Relaxed structures from a DFT study of Ag at the Σ17 (410)[001] symmetric tilt grain boundary in fcc Cu

They can include metastable forms and reference structures, such as a clean host or a free molecule. Learned potentials proposed many of the starting structures, and made any amorphous part.

A periodic cell (AgCu161), relaxed in r2SCAN with the first 27 atoms held:
162
Lattice="5.3635 -7.3714 0 5.3635 7.3714 0 0 0 23.923" pbc="T T T"
Cu 3.576 -4.219 0
Cu 7.151 -4.219 0
Cu 1.788 -2.368 0
Cu 5.363 -2.368 0
Cu 8.939 -2.368 0
Cu 3.576 -0.563 0
Cu 7.151 -0.563 0
Cu 5.363 3.152 0
Cu 5.363 6.808 0
Cu 5.363 -5.794 1.153
Cu 3.576 1.577 1.153
Cu 7.151 1.577 1.153
Cu 1.788 -0.205 1.53
Cu 5.363 -0.205 1.53
Cu 8.939 -0.205 1.53
Cu 3.576 -2.046 1.851
Cu 7.151 -2.046 1.851
Cu 5.363 5.325 1.851
Cu 3.576 -2.046 22.072
Cu 7.151 -2.046 22.072
Cu 5.363 5.325 22.072
Cu 1.788 -0.205 22.393
Cu 5.363 -0.205 22.393
Cu 8.939 -0.205 22.393
Cu 5.363 -5.794 22.77
Cu 3.576 1.577 22.77
Cu 7.151 1.577 22.77
Cu 5.364 -3.662 2.191
Cu 3.576 3.71 2.192
Cu 7.151 3.71 2.192
Cu 1.788 2.006 2.731
Cu 5.364 2.005 2.733
Cu 8.939 2.006 2.731
Cu 5.364 -7.18 3.201
Cu 3.577 0.19 3.201
Cu 7.152 0.19 3.201
Cu 1.79 -1.552 3.608
Cu 5.366 -1.554 3.609
Cu 8.941 -1.552 3.609
Cu 3.578 -3.253 4.02
Cu 7.152 -3.253 4.02
Cu 5.365 4.119 4.02
Cu 5.365 -4.968 4.43
Cu 3.578 2.402 4.43
Cu 7.153 2.402 4.43
Cu 5.366 0.647 4.888
Cu 1.791 0.651 4.886
Cu 8.941 0.651 4.886
Cu 3.581 -1.102 5.346
Cu 7.154 -1.102 5.346
Cu 5.367 6.273 5.342
Cu 5.368 -2.828 5.772
Cu 3.579 4.544 5.769
Cu 7.157 4.544 5.769
Cu 3.58 -4.548 6.177
Cu 7.157 -4.548 6.177
Cu 5.369 2.819 6.174
Cu 5.369 -6.271 6.598
Cu 3.583 1.094 6.598
Cu 7.155 1.094 6.598
Cu 1.794 -0.651 7.051
Cu 5.371 -0.658 7.061
Cu 8.946 -0.651 7.051
Cu 3.582 -2.408 7.518
Cu 7.161 -2.408 7.519
Cu 5.371 4.964 7.502
Cu 5.372 -4.119 7.931
Cu 3.591 3.245 7.926
Cu 7.152 3.245 7.926
Cu 1.799 1.55 8.334
Cu 5.371 1.541 8.339
Cu 8.943 1.55 8.334
Cu 3.582 -0.197 8.742
Cu 7.163 -0.197 8.742
Cu 5.372 7.18 8.739
Cu 1.777 -2.003 9.197
Cu 5.372 -2.009 9.23
Cu 8.97 -2.004 9.198
Cu 3.559 -3.716 9.749
Cu 7.186 -3.716 9.748
Cu 5.373 3.66 9.765
Cu 5.372 -5.335 10.085
Cu 3.599 2.028 10.097
Cu 7.146 2.028 10.097
Cu 1.791 0.213 10.417
Cu 5.373 0.181 10.423
Cu 8.957 0.212 10.418
Cu 3.521 -1.563 10.792
Cu 7.225 -1.564 10.791
Cu 5.375 5.802 10.805
Cu 5.373 -6.797 11.958
Ag 5.372 -3.136 11.96
Cu 3.592 0.549 11.958
Cu 7.154 0.548 11.958
Cu 1.849 2.324 11.96
Cu 5.372 2.349 11.96
Cu 8.894 2.324 11.96
Cu 3.608 4.207 11.96
Cu 7.137 4.207 11.963
Cu 3.521 -1.566 13.129
Cu 7.226 -1.567 13.128
Cu 5.372 5.799 13.114
Cu 1.789 0.213 13.5
Cu 5.372 0.181 13.494
Cu 8.955 0.213 13.5
Cu 5.372 -5.337 13.833
Cu 3.598 2.027 13.821
Cu 7.146 2.026 13.821
Cu 3.558 -3.719 14.173
Cu 7.185 -3.719 14.173
Cu 5.372 3.658 14.157
Cu 1.775 -2.004 14.722
Cu 5.372 -2.011 14.69
Cu 8.968 -2.005 14.723
Cu 3.58 -0.198 15.177
Cu 7.162 -0.198 15.177
Cu 5.371 7.178 15.18
Cu 1.798 1.548 15.587
Cu 5.371 1.539 15.582
Cu 8.943 1.548 15.587
Cu 5.371 -4.121 15.988
Cu 3.59 3.242 15.994
Cu 7.151 3.243 15.994
Cu 3.581 -2.408 16.401
Cu 7.16 -2.408 16.401
Cu 5.37 4.963 16.419
Cu 1.793 -0.651 16.87
Cu 5.369 -0.658 16.86
Cu 8.945 -0.651 16.87
Cu 5.368 -6.273 17.323
Cu 3.582 1.092 17.323
Cu 7.155 1.093 17.323
Cu 3.58 -4.548 17.744
Cu 7.157 -4.548 17.744
Cu 5.368 2.819 17.748
Cu 5.367 -2.829 18.149
Cu 3.578 4.543 18.152
Cu 7.156 4.543 18.152
Cu 3.58 -1.101 18.575
Cu 7.154 -1.101 18.575
Cu 5.367 6.274 18.579
Cu 5.367 0.646 19.033
Cu 1.791 0.65 19.035
Cu 8.942 0.65 19.035
Cu 5.365 -4.969 19.491
Cu 3.578 2.401 19.492
Cu 7.153 2.402 19.492
Cu 3.577 -3.252 19.903
Cu 7.152 -3.252 19.903
Cu 5.365 4.12 19.902
Cu 1.79 -1.552 20.312
Cu 5.365 -1.553 20.312
Cu 8.94 -1.552 20.312
Cu 5.365 -7.18 20.722
Cu 3.577 0.19 20.721
Cu 7.152 0.19 20.721
Cu 1.789 2.006 21.191
Cu 5.364 2.006 21.19
Cu 8.94 2.007 21.191
Cu 5.364 -3.661 21.731
Cu 3.576 3.71 21.73
Cu 7.151 3.71 21.73

A periodic cell (AgCu161), relaxed in r2SCAN with the first 27 atoms held:
162
Lattice="5.3635 -7.3714 0 5.3635 7.3714 0 0 0 23.923" pbc="T T T"
Cu 3.576 -4.219 0
Cu 7.151 -4.219 0
Cu 1.788 -2.368 0
Cu 5.363 -2.368 0
Cu 8.939 -2.368 0
Cu 3.576 -0.563 0
Cu 7.151 -0.563 0
Cu 5.363 3.152 0
Cu 5.363 6.808 0
Cu 5.363 -5.794 1.153
Cu 3.576 1.577 1.153
Cu 7.151 1.577 1.153
Cu 1.788 -0.205 1.53
Cu 5.363 -0.205 1.53
Cu 8.939 -0.205 1.53
Cu 3.576 -2.046 1.851
Cu 7.151 -2.046 1.851
Cu 5.363 5.325 1.851
Cu 3.576 -2.046 22.072
Cu 7.151 -2.046 22.072
Cu 5.363 5.325 22.072
Cu 1.788 -0.205 22.393
Cu 5.363 -0.205 22.393
Cu 8.939 -0.205 22.393
Cu 5.363 -5.794 22.77
Cu 3.576 1.577 22.77
Cu 7.151 1.577 22.77
Cu 5.363 -3.662 2.189
Cu 3.576 3.709 2.19
Cu 7.151 3.71 2.189
Cu 1.788 2.006 2.73
Cu 5.364 2.005 2.729
Cu 8.939 2.005 2.729
Cu 5.364 -7.18 3.199
Cu 3.577 0.191 3.199
Cu 7.153 0.189 3.196
Cu 1.79 -1.551 3.607
Cu 5.365 -1.554 3.603
Cu 8.943 -1.554 3.603
Cu 3.574 -3.254 4.015
Cu 7.153 -3.255 4.016
Cu 5.369 4.117 4.016
Cu 5.362 -4.969 4.427
Cu 3.581 2.401 4.427
Cu 7.154 2.397 4.426
Cu 5.37 0.645 4.882
Cu 8.939 0.645 4.883
Cu 1.791 0.653 4.883
Cu 3.581 -1.1 5.339
Cu 7.156 -1.103 5.335
Cu 5.366 6.271 5.339
Cu 5.363 -2.828 5.757
Cu 3.586 4.543 5.758
Cu 7.156 4.542 5.765
Cu 3.569 -4.556 6.168
Cu 7.156 -4.547 6.168
Cu 5.381 2.815 6.169
Cu 5.359 -6.277 6.59
Cu 3.592 1.094 6.59
Cu 7.158 1.082 6.602
Cu 1.795 -0.65 7.038
Cu 5.374 -0.66 7.055
Cu 8.944 -0.661 7.056
Cu 3.58 -2.408 7.502
Cu 7.159 -2.397 7.489
Cu 5.376 4.963 7.502
Cu 5.345 -4.123 7.9
Cu 3.611 3.247 7.9
Cu 7.16 3.244 7.932
Cu 1.796 1.541 8.304
Cu 5.391 1.537 8.34
Cu 8.927 1.537 8.34
Cu 3.589 -0.195 8.73
Cu 5.369 7.176 8.729
Cu 7.16 -0.224 8.766
Cu 1.799 -1.99 9.176
Cu 5.348 -2.018 9.223
Cu 8.975 -2.019 9.224
Cu 7.16 -3.711 9.597
Cu 3.556 -3.705 9.772
Cu 5.404 3.667 9.772
Cu 5.338 -5.339 10.049
Cu 3.62 2.034 10.05
Cu 7.161 2.01 10.115
Cu 1.799 0.237 10.391
Cu 5.366 0.175 10.434
Cu 8.957 0.173 10.434
Cu 7.161 -1.653 10.804
Cu 3.523 -1.546 10.799
Cu 5.44 5.826 10.798
Cu 5.386 -6.786 11.958
Ag 7.16 -4.778 11.96
Cu 5.185 -3.026 11.966
Cu 7.162 0.499 11.958
Cu 3.573 0.585 11.959
Cu 5.379 2.339 11.96
Cu 8.942 2.338 11.96
Cu 7.161 4.191 11.961
Cu 3.772 4.346 11.954
Cu 7.162 -1.656 13.115
Cu 3.519 -1.548 13.123
Cu 5.437 5.822 13.121
Cu 1.796 0.238 13.527
Cu 5.365 0.175 13.484
Cu 8.956 0.174 13.484
Cu 7.16 2.008 13.804
Cu 5.337 -5.34 13.869
Cu 3.619 2.031 13.87
Cu 5.402 3.664 14.15
Cu 3.553 -3.707 14.15
Cu 7.159 -3.714 14.324
Cu 1.795 -1.991 14.745
Cu 5.346 -2.019 14.696
Cu 8.973 -2.02 14.697
Cu 3.587 -0.196 15.19
Cu 7.159 -0.225 15.153
Cu 5.366 7.175 15.19
Cu 1.795 1.539 15.617
Cu 5.391 1.534 15.582
Cu 8.927 1.534 15.582
Cu 5.343 -4.126 16.02
Cu 3.61 3.245 16.02
Cu 7.158 3.241 15.988
Cu 3.578 -2.409 16.418
Cu 7.158 -2.398 16.431
Cu 5.374 4.962 16.419
Cu 1.793 -0.65 16.884
Cu 5.372 -0.661 16.866
Cu 8.941 -0.661 16.866
Cu 5.358 -6.279 17.331
Cu 3.591 1.092 17.331
Cu 7.157 1.08 17.319
Cu 3.569 -4.556 17.753
Cu 7.156 -4.548 17.753
Cu 5.38 2.815 17.753
Cu 5.362 -2.829 18.163
Cu 3.584 4.541 18.163
Cu 7.155 4.541 18.156
Cu 3.581 -1.099 18.582
Cu 7.155 -1.103 18.587
Cu 5.365 6.272 18.583
Cu 5.37 0.644 19.039
Cu 8.939 0.644 19.039
Cu 1.791 0.652 19.038
Cu 5.362 -4.971 19.495
Cu 3.581 2.4 19.495
Cu 7.153 2.396 19.497
Cu 3.574 -3.253 19.907
Cu 7.153 -3.254 19.907
Cu 5.368 4.118 19.907
Cu 1.789 -1.551 20.314
Cu 5.364 -1.554 20.318
Cu 8.942 -1.554 20.318
Cu 5.365 -7.18 20.724
Cu 3.577 0.191 20.724
Cu 7.153 0.189 20.727
Cu 1.789 2.006 21.193
Cu 5.364 2.006 21.193
Cu 8.94 2.006 21.194
Cu 5.364 -3.662 21.732
Cu 3.577 3.71 21.732
Cu 7.152 3.71 21.733

A periodic cell (AgCu162), relaxed in r2SCAN with the first 27 atoms held:
163
Lattice="5.3635 -7.3714 0 5.3635 7.3714 0 0 0 23.923" pbc="T T T"
Cu 3.576 -4.219 0
Cu 7.151 -4.219 0
Cu 1.788 -2.368 0
Cu 5.363 -2.368 0
Cu 8.939 -2.368 0
Cu 3.576 -0.563 0
Cu 7.151 -0.563 0
Cu 5.363 3.152 0
Cu 5.363 6.808 0
Cu 5.363 -5.794 1.153
Cu 3.576 1.577 1.153
Cu 7.151 1.577 1.153
Cu 1.788 -0.205 1.53
Cu 5.363 -0.205 1.53
Cu 8.939 -0.205 1.53
Cu 3.576 -2.046 1.851
Cu 7.151 -2.046 1.851
Cu 5.363 5.325 1.851
Cu 3.576 -2.046 22.072
Cu 7.151 -2.046 22.072
Cu 5.363 5.325 22.072
Cu 1.788 -0.205 22.393
Cu 5.363 -0.205 22.393
Cu 8.939 -0.205 22.393
Cu 5.363 -5.794 22.77
Cu 3.576 1.577 22.77
Cu 7.151 1.577 22.77
Cu 5.364 -3.661 2.178
Cu 3.576 3.71 2.182
Cu 7.152 3.71 2.182
Cu 1.788 2.007 2.719
Cu 5.364 2.004 2.726
Cu 8.94 2.006 2.719
Cu 5.364 -7.184 3.19
Cu 3.578 0.187 3.195
Cu 7.151 0.187 3.195
Cu 1.795 -1.556 3.599
Cu 5.366 -1.557 3.6
Cu 8.936 -1.556 3.599
Cu 3.584 -3.258 4.005
Cu 7.146 -3.257 4.005
Cu 5.365 4.121 4.002
Cu 5.366 -4.972 4.412
Cu 3.572 2.399 4.41
Cu 7.158 2.399 4.41
Cu 1.789 0.647 4.865
Cu 5.367 0.638 4.878
Cu 8.943 0.646 4.866
Cu 3.588 -1.11 5.336
Cu 7.147 -1.11 5.337
Cu 5.367 6.265 5.319
Cu 3.564 4.535 5.746
Cu 7.172 4.535 5.745
Cu 5.368 -2.831 5.76
Cu 5.369 2.82 6.12
Cu 3.588 -4.553 6.156
Cu 7.148 -4.552 6.156
Cu 5.368 -6.277 6.574
Cu 3.574 1.084 6.565
Cu 7.164 1.084 6.566
Cu 1.791 -0.665 7.013
Cu 8.95 -0.666 7.015
Cu 5.371 -0.67 7.069
Cu 5.371 4.932 7.444
Cu 3.595 -2.414 7.518
Cu 7.148 -2.415 7.519
Cu 5.371 -4.113 7.919
Cu 3.578 3.233 7.889
Cu 7.165 3.233 7.889
Cu 5.371 1.576 8.235
Cu 1.796 1.529 8.297
Cu 8.945 1.53 8.298
Cu 3.555 -0.216 8.713
Cu 7.19 -0.216 8.712
Cu 5.372 7.153 8.7
Cu 1.736 -2.023 9.133
Cu 9.015 -2.028 9.137
Cu 5.37 -2.003 9.307
Cu 3.564 -3.751 9.716
Cu 7.179 -3.754 9.715
Cu 5.377 3.638 9.755
Cu 5.37 -5.403 10.017
Cu 3.59 2.019 10.064
Cu 7.159 2.016 10.064
Cu 5.375 0.335 10.235
Cu 1.785 0.208 10.399
Cu 8.964 0.201 10.4
Cu 3.373 -1.633 10.774
Cu 7.368 -1.635 10.768
Cu 5.381 5.802 10.799
Cu 5.374 -6.774 11.957
Ag 5.371 -3.569 11.959
Cu 5.374 -1.181 11.964
Cu 3.634 0.502 11.957
Cu 7.114 0.499 11.96
Cu 1.964 2.243 11.959
Cu 8.78 2.24 11.959
Cu 5.375 2.316 11.959
Cu 3.688 4.157 11.953
Cu 7.061 4.159 11.975
Cu 7.377 -1.642 13.144
Cu 5.369 5.8 13.12
Cu 3.376 -1.632 13.153
Cu 1.782 0.206 13.517
Cu 8.963 0.204 13.518
Cu 5.371 0.344 13.684
Cu 5.371 -5.405 13.899
Cu 3.585 2.019 13.854
Cu 7.158 2.017 13.855
Cu 3.564 -3.752 14.204
Cu 7.177 -3.754 14.206
Cu 5.371 3.635 14.167
Cu 5.374 -2 14.612
Cu 1.73 -2.026 14.784
Cu 9.01 -2.027 14.787
Cu 3.553 -0.214 15.207
Cu 7.189 -0.216 15.203
Cu 5.37 7.151 15.218
Cu 1.794 1.528 15.623
Cu 8.946 1.529 15.623
Cu 5.37 1.577 15.687
Cu 5.37 -4.115 15.999
Cu 3.575 3.232 16.032
Cu 7.164 3.233 16.031
Cu 3.594 -2.413 16.4
Cu 7.146 -2.413 16.403
Cu 5.369 4.932 16.477
Cu 1.788 -0.665 16.907
Cu 5.37 -0.668 16.852
Cu 8.948 -0.664 16.907
Cu 5.368 -6.279 17.347
Cu 3.572 1.083 17.356
Cu 7.164 1.083 17.354
Cu 3.589 -4.552 17.765
Cu 7.147 -4.552 17.765
Cu 5.368 2.821 17.802
Cu 5.366 -2.831 18.16
Cu 3.563 4.535 18.176
Cu 7.172 4.536 18.176
Cu 3.587 -1.108 18.585
Cu 7.147 -1.108 18.585
Cu 5.367 6.266 18.603
Cu 5.367 0.638 19.042
Cu 1.788 0.646 19.055
Cu 8.944 0.646 19.055
Cu 5.365 -4.972 19.509
Cu 3.572 2.399 19.512
Cu 7.159 2.399 19.512
Cu 3.584 -3.256 19.917
Cu 7.145 -3.256 19.916
Cu 5.365 4.122 19.921
Cu 1.795 -1.555 20.321
Cu 5.364 -1.556 20.321
Cu 8.935 -1.555 20.322
Cu 5.364 -7.183 20.733
Cu 3.578 0.187 20.727
Cu 7.151 0.187 20.728
Cu 1.788 2.008 21.203
Cu 5.364 2.005 21.196
Cu 8.941 2.007 21.203
Cu 5.364 -3.66 21.743
Cu 3.576 3.711 21.739
Cu 7.152 3.711 21.74

A periodic cell (AgCu161), relaxed in r2SCAN with the first 27 atoms held:
162
Lattice="5.3635 -7.3714 0 5.3635 7.3714 0 0 0 23.923" pbc="T T T"
Cu 3.576 -4.219 0
Cu 7.151 -4.219 0
Cu 1.788 -2.368 0
Cu 5.363 -2.368 0
Cu 8.939 -2.368 0
Cu 3.576 -0.563 0
Cu 7.151 -0.563 0
Cu 5.363 3.152 0
Cu 5.363 6.808 0
Cu 5.363 -5.794 1.153
Cu 3.576 1.577 1.153
Cu 7.151 1.577 1.153
Cu 1.788 -0.205 1.53
Cu 5.363 -0.205 1.53
Cu 8.939 -0.205 1.53
Cu 3.576 -2.046 1.851
Cu 7.151 -2.046 1.851
Cu 5.363 5.325 1.851
Cu 3.576 -2.046 22.072
Cu 7.151 -2.046 22.072
Cu 5.363 5.325 22.072
Cu 1.788 -0.205 22.393
Cu 5.363 -0.205 22.393
Cu 8.939 -0.205 22.393
Cu 5.363 -5.794 22.77
Cu 3.576 1.577 22.77
Cu 7.151 1.577 22.77
Cu 5.365 -3.662 2.19
Cu 3.575 3.709 2.19
Cu 7.152 3.71 2.187
Cu 1.788 2.005 2.731
Cu 5.362 2.007 2.727
Cu 8.941 2.007 2.727
Cu 5.367 -7.181 3.199
Cu 3.574 0.19 3.199
Cu 7.152 0.191 3.196
Cu 1.79 -1.555 3.605
Cu 5.365 -1.554 3.605
Cu 8.943 -1.554 3.605
Cu 3.578 -3.256 4.015
Cu 7.153 -3.255 4.02
Cu 5.365 4.116 4.016
Cu 5.368 -4.971 4.43
Cu 3.576 2.401 4.43
Cu 7.154 2.401 4.421
Cu 1.791 0.647 4.889
Cu 5.363 0.65 4.876
Cu 8.945 0.651 4.876
Cu 3.577 -1.104 5.34
Cu 7.156 -1.098 5.332
Cu 5.372 6.268 5.34
Cu 5.365 -2.83 5.765
Cu 3.585 4.542 5.765
Cu 7.156 4.538 5.763
Cu 3.578 -4.553 6.169
Cu 7.157 -4.551 6.181
Cu 5.372 2.818 6.169
Cu 5.369 -6.281 6.597
Cu 3.582 1.09 6.597
Cu 7.157 1.097 6.584
Cu 5.367 -0.647 7.035
Cu 8.95 -0.646 7.035
Cu 1.796 -0.67 7.057
Cu 3.576 -2.411 7.511
Cu 7.159 -2.394 7.483
Cu 5.379 4.96 7.511
Cu 5.357 -4.129 7.917
Cu 3.6 3.242 7.916
Cu 7.159 3.248 7.927
Cu 1.796 1.506 8.324
Cu 5.382 1.542 8.328
Cu 8.936 1.543 8.329
Cu 3.582 -0.213 8.748
Cu 7.161 -0.183 8.728
Cu 5.376 7.159 8.749
Cu 1.798 -2.024 9.248
Cu 5.363 -1.95 9.179
Cu 8.96 -1.949 9.179
Cu 3.611 -3.712 9.754
Cu 5.346 3.659 9.753
Ag 7.162 -3.713 9.875
Cu 5.317 -5.417 10.09
Cu 3.641 1.953 10.089
Cu 7.16 2.07 10.109
Cu 1.798 0.183 10.445
Cu 5.388 0.22 10.434
Cu 8.935 0.22 10.434
Cu 3.621 -1.591 10.819
Cu 7.163 -1.46 10.835
Cu 5.34 5.779 10.819
Cu 7.161 4.222 11.921
Cu 5.364 -6.832 11.981
Cu 3.595 0.54 11.981
Cu 7.161 0.621 11.988
Cu 5.359 2.386 11.973
Cu 8.961 2.385 11.973
Cu 5.382 -3.153 12.129
Cu 1.796 2.285 12.057
Cu 3.573 4.218 12.133
Cu 3.57 -1.592 13.13
Cu 7.16 -1.556 13.137
Cu 5.388 5.779 13.13
Cu 1.796 0.177 13.514
Cu 5.377 0.205 13.511
Cu 8.943 0.206 13.51
Cu 5.366 -5.346 13.842
Cu 3.59 2.025 13.842
Cu 7.16 2.059 13.845
Cu 3.591 -3.717 14.183
Cu 7.159 -3.71 14.174
Cu 5.365 3.654 14.184
Cu 1.796 -2.021 14.726
Cu 5.37 -2.008 14.711
Cu 8.949 -2.008 14.711
Cu 3.585 -0.203 15.183
Cu 7.159 -0.191 15.189
Cu 5.368 7.169 15.182
Cu 1.795 1.542 15.589
Cu 5.371 1.545 15.598
Cu 8.946 1.545 15.598
Cu 5.374 -4.126 16.003
Cu 3.579 3.246 16.003
Cu 7.158 3.245 16.011
Cu 3.585 -2.41 16.417
Cu 7.158 -2.405 16.412
Cu 5.367 4.962 16.417
Cu 1.793 -0.656 16.871
Cu 5.369 -0.656 16.872
Cu 8.944 -0.656 16.872
Cu 5.37 -6.279 17.327
Cu 3.579 1.092 17.327
Cu 7.156 1.093 17.334
Cu 3.583 -4.55 17.754
Cu 7.156 -4.55 17.75
Cu 5.366 2.821 17.754
Cu 5.369 -2.829 18.157
Cu 3.577 4.543 18.157
Cu 7.155 4.544 18.159
Cu 3.579 -1.1 18.581
Cu 7.155 -1.1 18.581
Cu 5.367 6.271 18.581
Cu 1.791 0.648 19.038
Cu 5.365 0.648 19.038
Cu 8.944 0.648 19.038
Cu 5.367 -4.97 19.496
Cu 3.576 2.401 19.496
Cu 7.153 2.403 19.496
Cu 3.578 -3.252 19.906
Cu 7.153 -3.252 19.906
Cu 5.364 4.12 19.906
Cu 1.789 -1.552 20.316
Cu 5.365 -1.552 20.315
Cu 8.94 -1.552 20.315
Cu 5.365 -7.181 20.724
Cu 3.576 0.19 20.724
Cu 7.153 0.191 20.724
Cu 1.789 2.006 21.194
Cu 5.364 2.007 21.193
Cu 8.94 2.007 21.193
Cu 5.364 -3.661 21.733
Cu 3.576 3.711 21.733
Cu 7.152 3.711 21.733

A periodic cell (AgCu161), relaxed in r2SCAN with the first 27 atoms held:
162
Lattice="5.3635 -7.3714 0 5.3635 7.3714 0 0 0 23.923" pbc="T T T"
Cu 3.576 -4.219 0
Cu 7.151 -4.219 0
Cu 1.788 -2.368 0
Cu 5.363 -2.368 0
Cu 8.939 -2.368 0
Cu 3.576 -0.563 0
Cu 7.151 -0.563 0
Cu 5.363 3.152 0
Cu 5.363 6.808 0
Cu 5.363 -5.794 1.153
Cu 3.576 1.577 1.153
Cu 7.151 1.577 1.153
Cu 1.788 -0.205 1.53
Cu 5.363 -0.205 1.53
Cu 8.939 -0.205 1.53
Cu 3.576 -2.046 1.851
Cu 7.151 -2.046 1.851
Cu 5.363 5.325 1.851
Cu 3.576 -2.046 22.072
Cu 7.151 -2.046 22.072
Cu 5.363 5.325 22.072
Cu 1.788 -0.205 22.393
Cu 5.363 -0.205 22.393
Cu 8.939 -0.205 22.393
Cu 5.363 -5.794 22.77
Cu 3.576 1.577 22.77
Cu 7.151 1.577 22.77
Cu 5.364 -3.663 2.191
Cu 3.576 3.709 2.19
Cu 7.151 3.71 2.189
Cu 1.788 2.005 2.731
Cu 5.364 2.003 2.73
Cu 8.94 2.005 2.731
Cu 5.364 -7.178 3.199
Cu 3.577 0.189 3.199
Cu 7.152 0.189 3.199
Cu 1.789 -1.552 3.605
Cu 5.366 -1.554 3.602
Cu 8.942 -1.552 3.605
Cu 3.574 -3.255 4.015
Cu 7.156 -3.255 4.015
Cu 5.365 4.118 4.015
Cu 5.365 -4.969 4.432
Cu 3.581 2.398 4.426
Cu 7.15 2.399 4.426
Cu 5.366 0.641 4.885
Cu 1.793 0.65 4.885
Cu 8.94 0.65 4.885
Cu 3.579 -1.103 5.34
Cu 7.156 -1.103 5.34
Cu 5.367 6.277 5.338
Cu 5.368 -2.824 5.751
Cu 3.586 4.545 5.761
Cu 7.15 4.545 5.761
Cu 3.566 -4.552 6.168
Cu 7.171 -4.552 6.168
Cu 5.368 2.817 6.166
Cu 5.37 -6.272 6.601
Cu 3.594 1.085 6.597
Cu 7.144 1.086 6.597
Cu 1.795 -0.647 7.048
Cu 8.946 -0.647 7.048
Cu 5.371 -0.673 7.062
Cu 3.57 -2.409 7.505
Cu 7.173 -2.409 7.505
Cu 5.371 4.977 7.499
Cu 5.372 -4.106 7.862
Cu 3.618 3.248 7.918
Cu 7.125 3.248 7.918
Cu 1.832 1.543 8.324
Cu 5.371 1.528 8.341
Cu 8.91 1.543 8.324
Cu 5.372 7.186 8.746
Cu 3.589 -0.219 8.754
Cu 7.155 -0.219 8.753
Cu 5.373 -2.057 9.227
Cu 1.771 -1.973 9.204
Cu 8.976 -1.973 9.204
Cu 3.443 -3.669 9.722
Cu 7.302 -3.669 9.723
Cu 5.373 3.662 9.768
Cu 3.611 2.007 10.104
Cu 7.135 2.007 10.104
Ag 5.372 -5.205 10.174
Cu 5.374 0.168 10.427
Cu 1.815 0.184 10.452
Cu 8.932 0.184 10.452
Cu 3.596 -1.595 10.825
Cu 7.153 -1.594 10.824
Cu 5.373 5.8 10.816
Cu 5.373 -6.851 12.017
Cu 3.604 0.547 11.976
Cu 7.143 0.547 11.976
Cu 1.874 2.382 12.02
Cu 5.373 2.357 11.973
Cu 8.869 2.383 12.02
Cu 3.619 4.231 11.954
Cu 7.126 4.233 11.956
Cu 5.371 -3.139 12.169
Cu 3.558 -1.586 13.136
Cu 7.188 -1.587 13.135
Cu 5.371 5.773 13.132
Cu 1.809 0.204 13.513
Cu 5.372 0.18 13.517
Cu 8.935 0.205 13.513
Cu 5.372 -5.316 13.821
Cu 3.603 2.023 13.844
Cu 7.14 2.023 13.844
Cu 3.566 -3.717 14.193
Cu 7.178 -3.718 14.193
Cu 5.371 3.649 14.182
Cu 1.785 -2.008 14.725
Cu 5.372 -2.023 14.704
Cu 8.957 -2.008 14.726
Cu 3.584 -0.207 15.19
Cu 7.158 -0.207 15.19
Cu 5.371 7.181 15.173
Cu 1.796 1.544 15.592
Cu 5.371 1.535 15.601
Cu 8.945 1.544 15.593
Cu 5.37 -4.13 16.003
Cu 3.588 3.242 16.007
Cu 7.153 3.242 16.006
Cu 3.581 -2.411 16.416
Cu 7.159 -2.411 16.416
Cu 5.37 4.965 16.42
Cu 1.79 -0.654 16.874
Cu 5.369 -0.663 16.871
Cu 8.948 -0.654 16.874
Cu 5.368 -6.28 17.327
Cu 3.58 1.09 17.331
Cu 7.157 1.09 17.33
Cu 3.58 -4.552 17.752
Cu 7.157 -4.552 17.752
Cu 5.369 2.819 17.755
Cu 5.367 -2.832 18.157
Cu 3.58 4.542 18.159
Cu 7.155 4.542 18.159
Cu 3.579 -1.102 18.581
Cu 7.155 -1.102 18.581
Cu 5.367 6.271 18.584
Cu 1.79 0.648 19.039
Cu 5.367 0.646 19.037
Cu 8.943 0.648 19.039
Cu 5.365 -4.971 19.496
Cu 3.577 2.4 19.496
Cu 7.154 2.4 19.497
Cu 3.577 -3.253 19.906
Cu 7.152 -3.253 19.906
Cu 5.365 4.118 19.907
Cu 1.789 -1.553 20.316
Cu 5.365 -1.553 20.315
Cu 8.94 -1.553 20.316
Cu 5.365 -7.181 20.725
Cu 3.577 0.19 20.724
Cu 7.152 0.19 20.724
Cu 1.789 2.006 21.194
Cu 5.364 2.005 21.192
Cu 8.94 2.006 21.194
Cu 5.364 -3.661 21.733
Cu 3.576 3.71 21.733
Cu 7.152 3.71 21.732
